Relaxed point defects in LuZr2N3 (C2/m)

Each is one defect in a periodic cell, named by the atoms that it adds and removes. Nearby atoms may have rearranged, and its site needn't be the most stable one. Unless it was free, the lattice is the bulk crystal's, which may come from another functional.

One N vacancy (Lu10N29Zr20), relaxed in r2SCAN:
59
Lattice="7.5505 0 -5.3491 -0.9469 -4.9011 10.6934 -1.8939 -19.6044 21.3868" pbc="T T T"
Zr 6.623 -1.619 -2.689
N 4.727 -1.633 -1.364
Lu 5.665 -3.267 -0.001
Lu 2.819 -1.622 0.005
N 3.764 -3.277 1.35
N 6.623 -4.895 1.375
N 0.934 -1.631 1.351
Zr 4.715 -4.903 2.678
Zr 1.876 -3.245 2.669
N 5.663 -6.535 3.978
N 2.814 -4.897 3.985
N 0.001 -3.278 3.985
Zr 0.946 -4.917 5.338
Zr 6.576 -4.946 5.302
Lu 3.773 -6.54 5.35
N 4.709 -8.183 6.72
N 1.878 -6.533 6.705
Zr 5.685 -9.825 8.007
Zr 2.822 -8.155 8.018
Zr 0 -6.527 8.023
N 3.757 -9.792 9.311
N 0.956 -8.181 9.33
N 0.933 -4.913 9.301
Lu 4.719 -11.433 10.694
Zr 1.869 -9.825 10.71
Lu -0.942 -8.165 10.694
N 2.831 -11.423 12.044
N 5.655 -13.084 12.056
N 0.006 -9.797 12.063
Zr 3.745 -13.049 13.362
Zr 0.97 -11.392 13.4
N 4.7 -14.713 14.665
N 1.898 -13.078 14.691
N -0.951 -11.406 14.702
Lu 5.639 -16.305 16.011
Zr 2.815 -14.704 16.031
Lu -0.005 -13.064 16.015
N 3.773 -19.611 17.41
N 3.751 -16.313 17.39
N 0.951 -14.698 17.416
Zr 1.892 -19.604 18.711
Zr 4.676 -17.955 18.743
Zr 1.893 -16.35 18.716
Zr -0.945 -14.715 18.71
N 2.824 -17.979 20.04
N 0.003 -16.318 20.022
Lu 0.978 -17.971 21.349
Zr 3.772 -19.605 21.372
N 4.704 -21.231 22.743
N 1.914 -19.605 22.757
Zr 2.818 -21.246 24.056
Zr 0.001 -19.626 24.076
N 3.772 -22.874 25.363
N 0.94 -21.223 25.375
N -1.917 -19.623 25.377
Lu 1.893 -22.871 26.733
Lu -0.951 -21.238 26.734
N -0.022 -22.883 28.094
Zr -1.899 -22.858 29.433
